Relaxed point defects in Nb3SiC (Cmcm)

Each is one defect in a periodic cell, named by the atoms that it adds and removes. Nearby atoms may have rearranged, and its site needn't be the most stable one. Unless it was free, the lattice is the bulk crystal's, which may come from another functional.

One interstitial He atom (C4HeNb12Si4), relaxed in r2SCAN with the lattice free:
21
Lattice="-1.6648 -5.2809 0 -5.0574 5.3011 -0.0002 11.7479 5.2507 -8.2486" pbc="T T T"
Nb 6.729 3.794 -7.97
Nb 10.121 3.863 -7.831
Nb 6.917 0.684 -6.229
Si 5.06 2.513 -6.229
Si 8.364 2.786 -6.229
He 6.426 4.869 -6.229
Nb 4.827 6.111 -6.229
Nb 3.399 3.883 -4.626
Nb 0.007 3.814 -4.487
C 3.379 0.031 -4.209
C 1.676 5.318 -4.175
Nb 1.671 1.452 -3.687
Nb -0.004 6.726 -3.721
Si 1.703 -2.576 -2.133
Nb 0.021 -0.594 -2.103
Si 0.007 2.715 -2.075
Nb -1.675 4.697 -2.106
Nb -5.03 1.456 -0.488
Nb -1.69 1.462 -0.522
C -3.349 0.047 -0.034
C -6.704 0.061 0
